Relaxed structures from a DFT study of an ordered monolayer of the sulfonic acid C6H6O3S (R-SO3H → RSO3* + H*, R = phenyl, H* on a surface anion) on bare monoclinic HfO2(-111)

They can include metastable forms, forms that only their symmetry keeps from distorting, and reference structures, such as a clean host or a free molecule. Many lattices were held, and may come from another functional. Learned potentials proposed many of the starting structures, and made any amorphous part.

A slab (12 C, 12 H, 12 Hf, 30 O and 2 S atoms), relaxed in rev-vdW-DF2 with the first 12 atoms held:
68
Lattice="6.2653 3.6776 0 -5.6051 3.6776 0 0 0 36" pbc="T T F"
O -3.946 3.174 1
O 4.985 4.093 1.448
O -1.22 4.177 1.553
Hf -2.428 2.306 1.904
O 2.559 4.306 1.949
O 1.771 1.988 2.135
Hf 3.791 2.556 2.16
Hf 0.645 3.773 2.445
Hf -5.026 3.994 2.425
O 0.221 5.776 2.943
O -0.571 2.208 3.154
O -3.358 3.061 3.492
O 3.72 2.876 4.125
O 1.027 3.831 4.506
O 0.242 0.276 4.735
Hf -0.121 5.706 5.049
Hf -0.283 2.249 5.305
O -1.383 4.101 5.27
O -2.229 1.676 5.507
Hf -3.337 3.486 5.488
Hf 2.785 3.784 5.741
O 1.792 1.812 6.088
O 1.623 5.599 6.261
O 4.512 2.947 6.595
O -0.308 2.579 7.355
O -3.018 3.44 7.679
O 2.479 3.73 7.849
Hf 1.428 1.673 8.192
Hf 1.937 5.632 8.448
O -5.395 3.76 8.502
O -0.013 5.074 8.464
Hf 4.467 3.171 8.627
Hf -1.255 3.575 8.933
O -2.396 5.351 9.187
O -2.293 1.558 9.391
O 0.503 2.682 9.739
H -2.261 1.5 10.403
O 1.601 5.482 10.599
H 0.703 2.575 10.7
O 5.071 2.995 10.778
O -1.549 3.857 11.079
O -4.663 4.12 11.304
S 0.848 6.568 11.328
O -1.933 1.688 12.05
S -1.238 2.969 12.252
O 0.193 2.867 12.502
H 2.463 1.492 12.629
H 2.374 4.71 12.928
C 0.698 6.064 13.017
H 4.619 3.695 13.347
C -2.888 4.739 13.596
C 1.645 5.202 13.569
C -1.958 3.707 13.688
C -0.263 6.702 13.808
H 1.346 2.296 14.684
C 2.093 1.506 14.764
C -1.612 3.139 14.92
C 1.643 5.002 14.949
H -0.881 2.327 14.963
C -0.253 6.483 15.184
H 2.39 4.341 15.394
H 4.602 3.293 15.812
C 0.704 5.643 15.756
C -3.182 4.624 15.999
C -2.224 3.61 16.078
H 0.713 5.483 16.838
H 1.926 1.299 16.907
H -1.962 3.172 17.045

A slab (12 C, 12 H, 12 Hf, 30 O and 2 S atoms), relaxed in rev-vdW-DF2 with the first 12 atoms held:
68
Lattice="6.2653 3.6776 0 -5.6051 3.6776 0 0 0 36" pbc="T T F"
O -3.946 3.174 1
O 4.985 4.093 1.448
O -1.22 4.177 1.553
Hf -2.428 2.306 1.904
O 2.559 4.306 1.949
O 1.771 1.988 2.135
Hf 3.791 2.556 2.16
Hf 0.645 3.773 2.445
Hf -5.026 3.994 2.425
O 0.221 5.776 2.943
O -0.571 2.208 3.154
O -3.358 3.061 3.492
O 3.722 2.876 4.125
O 1.027 3.831 4.506
O 0.242 0.277 4.735
Hf -0.121 5.706 5.048
Hf -0.281 2.248 5.306
O -1.383 4.101 5.267
O -2.229 1.677 5.511
Hf -3.337 3.489 5.488
Hf 2.784 3.783 5.74
O 1.794 1.812 6.091
O 1.623 5.6 6.259
O 4.512 2.944 6.596
O -0.302 2.584 7.35
O -3.013 3.445 7.681
O 2.475 3.729 7.842
Hf 1.436 1.685 8.203
Hf 1.938 5.633 8.441
O -5.389 3.767 8.471
O -0.006 5.077 8.484
Hf 4.482 3.175 8.622
Hf -1.259 3.573 8.921
O -2.379 5.37 9.191
O -2.3 1.531 9.378
O 0.497 2.706 9.743
H 3.906 5.135 10.38
O 1.635 5.539 10.597
H 0.614 2.472 10.694
O 5.17 3.102 10.817
O -1.702 3.721 11.005
O -4.511 4.218 11.197
S 0.973 6.686 11.317
O -2.304 1.657 12.165
S -1.513 2.884 12.237
O -0.09 2.677 12.481
H -2.08 5.715 12.464
H 1.355 4.204 12.836
C 0.905 6.298 13.047
C -2.226 5.241 13.438
H -0.053 1.025 13.532
C 1.097 5.007 13.52
C -2.107 3.859 13.576
C -0.001 0.01 13.918
H 3.061 3.403 14.486
C 3.105 2.318 14.576
C -2.282 3.218 14.805
H -2.194 2.13 14.871
C 0.917 4.762 14.885
H 0.989 3.738 15.254
C 0.529 7.111 15.279
C -2.685 5.375 15.813
C 0.626 5.804 15.762
C -2.585 3.986 15.927
H -0.311 0.589 15.965
H 2.706 2.303 16.699
H 0.48 5.597 16.826
H -2.744 3.498 16.891

A slab (6 C, 6 H, 12 Hf, 27 O and 1 S atoms), relaxed in rev-vdW-DF2 with the first 12 atoms held:
52
Lattice="6.2653 3.6776 0 -5.6051 3.6776 0 0 0 36" pbc="T T F"
O -3.946 3.174 1
O 4.985 4.093 1.448
O -1.22 4.177 1.553
Hf -2.428 2.306 1.904
O 2.559 4.306 1.949
O 1.771 1.988 2.135
Hf 3.791 2.556 2.16
Hf 0.645 3.773 2.445
Hf -5.026 3.994 2.425
O 0.221 5.776 2.943
O -0.571 2.208 3.154
O -3.358 3.061 3.492
O 3.734 2.913 4.135
O 1.037 3.85 4.503
O 0.231 0.271 4.737
Hf -0.127 5.708 5.062
O -1.397 4.104 5.192
Hf -0.279 2.258 5.269
Hf -3.345 3.503 5.479
O -2.213 1.681 5.578
Hf 2.785 3.779 5.77
O 1.779 1.831 6.051
O 1.629 5.595 6.284
O 4.477 2.867 6.654
O -0.21 2.77 7.284
O -3.016 3.583 7.609
O 2.424 3.69 7.897
Hf 1.488 1.727 8.187
O 0.207 0.154 8.375
Hf 1.995 5.689 8.443
Hf 4.482 3.253 8.691
Hf -1.259 3.509 8.802
O 0.065 5.099 8.754
O -2.264 1.63 9.106
O -2.376 5.318 9.307
O 0.354 2.547 9.839
H 0.155 1.941 10.581
O 1.875 6.091 10.587
O 5.199 3.363 10.815
S 0.742 6.406 11.526
H -1.922 5.295 11.736
C 0.159 4.863 12.146
C -1.21 4.588 12.164
O -5.047 3.517 12.637
H 2.166 4.215 12.646
C -1.646 3.39 12.74
C 1.099 3.98 12.687
H -2.715 3.168 12.762
C -0.72 2.501 13.286
C 0.649 2.795 13.261
H -1.055 1.561 13.726
H 1.364 2.083 13.675

A slab (6 C, 6 H, 12 Hf, 27 O and 1 S atoms), relaxed in rev-vdW-DF2 with the first 12 atoms held:
52
Lattice="6.2653 3.6776 0 -5.6051 3.6776 0 0 0 36" pbc="T T F"
O -3.946 3.174 1
O 4.985 4.093 1.448
O -1.22 4.177 1.553
Hf -2.428 2.306 1.904
O 2.559 4.306 1.949
O 1.771 1.988 2.135
Hf 3.791 2.556 2.16
Hf 0.645 3.773 2.445
Hf -5.026 3.994 2.425
O 0.221 5.776 2.943
O -0.571 2.208 3.154
O -3.358 3.061 3.492
O 3.735 2.904 4.126
O 1.034 3.856 4.503
O 0.227 0.274 4.74
Hf -0.113 5.706 5.033
O -1.389 4.1 5.2
Hf -0.287 2.262 5.311
Hf -3.337 3.508 5.486
O -2.217 1.675 5.581
Hf 2.765 3.785 5.741
O 1.781 1.827 6.036
O 1.626 5.613 6.279
O 4.473 2.849 6.61
O -0.224 2.748 7.343
O -2.979 3.583 7.644
O 2.407 3.695 7.827
Hf 1.492 1.725 8.178
O 0.208 0.14 8.349
Hf 2.031 5.686 8.428
Hf 4.499 3.242 8.56
Hf -1.247 3.535 8.948
O 0.108 5.129 8.897
O -2.23 1.534 9.037
O -2.346 5.395 9.265
O 0.472 2.536 9.835
O -4.164 2.742 10.498
H 0.932 2.818 10.646
O -1.852 3.331 11.086
S -3.132 2.759 11.592
H -0.692 1.169 11.739
C 3.432 4.754 12.033
C 4.73 4.248 12.088
H 1.323 4.423 12.417
C 2.33 4 12.457
C 4.925 2.97 12.618
H 0.339 6.275 12.707
O -3.641 3.42 12.768
C 2.541 2.72 12.963
C -1.765 5.89 13.056
H 1.698 2.112 13.296
H -1.611 4.893 13.469

A slab (6 C, 6 H, 12 Hf, 27 O and 1 S atoms), relaxed in rev-vdW-DF2 with the first 12 atoms held:
52
Lattice="6.2653 3.6776 0 -5.6051 3.6776 0 0 0 36" pbc="T T F"
O -3.946 3.174 1
O 4.985 4.093 1.448
O -1.22 4.177 1.553
Hf -2.428 2.306 1.904
O 2.559 4.306 1.949
O 1.771 1.988 2.135
Hf 3.791 2.556 2.16
Hf 0.645 3.773 2.445
Hf -5.026 3.994 2.425
O 0.221 5.776 2.943
O -0.571 2.208 3.154
O -3.358 3.061 3.492
O 3.733 2.901 4.125
O 1.033 3.854 4.502
O 0.228 0.274 4.738
Hf -0.111 5.705 5.032
O -1.388 4.101 5.208
Hf -0.286 2.261 5.311
Hf -3.339 3.507 5.49
O -2.218 1.676 5.578
Hf 2.762 3.788 5.739
O 1.78 1.824 6.043
O 1.625 5.613 6.281
O 4.48 2.864 6.599
O -0.223 2.741 7.343
O -2.989 3.576 7.656
O 2.408 3.691 7.82
Hf 1.486 1.727 8.191
O 0.22 0.13 8.4
Hf 2.03 5.669 8.448
Hf 4.5 3.238 8.546
Hf -1.255 3.529 8.942
O 0.091 5.125 8.855
O -2.222 1.522 9.046
O -2.349 5.4 9.271
O 0.458 2.568 9.822
O 2.101 6.255 10.553
H 0.616 2.437 10.775
O -1.892 3.382 11.08
S -3.151 2.812 11.638
H 3.103 1.956 11.974
C 2.197 1.733 12.542
O 3.311 5.336 12.483
C -3.911 4.109 12.575
C 1.5 2.741 13.218
H 1.888 3.76 13.187
C -5.084 3.793 13.27
H 0.802 6.446 13.269
C -0.166 1.129 13.934
C 0.321 2.439 13.903
H -0.231 3.232 14.412
H -1.098 0.902 14.451
